Relaxed structures from a DFT study of gaseous FeOCl; name: chlorooxoiron

They can include metastable forms and fragments. An ion may have rearranged or come apart. Learned potentials proposed many of the starting structures.

The neutral form of FeOCl (1 Cl, 1 Fe and 1 O atoms, sextet), relaxed in ωB97X-D3(BJ):
3
pbc="F F F"
Fe 0.166 -0.014 0.062
O 1.693 -0.156 0.621
Cl -1.859 0.17 -0.683

The cation of FeOCl (1 Cl, 1 Fe and 1 O atoms, charge +1, quintet), relaxed in ωB97X-D3(BJ):
3
pbc="F F F"
Fe 0.242 0.669 0.026
O 1.237 -0.431 0.504
Cl -1.479 -0.237 -0.529

The anion of FeOCl (1 Cl, 1 Fe and 1 O atoms, charge -1, quintet), relaxed in ωB97X-D3(BJ):
3
pbc="F F F"
Fe -0.136 -0.059 -0.141
O -1.237 -0.536 -1.293
Cl 1.373 0.595 1.434
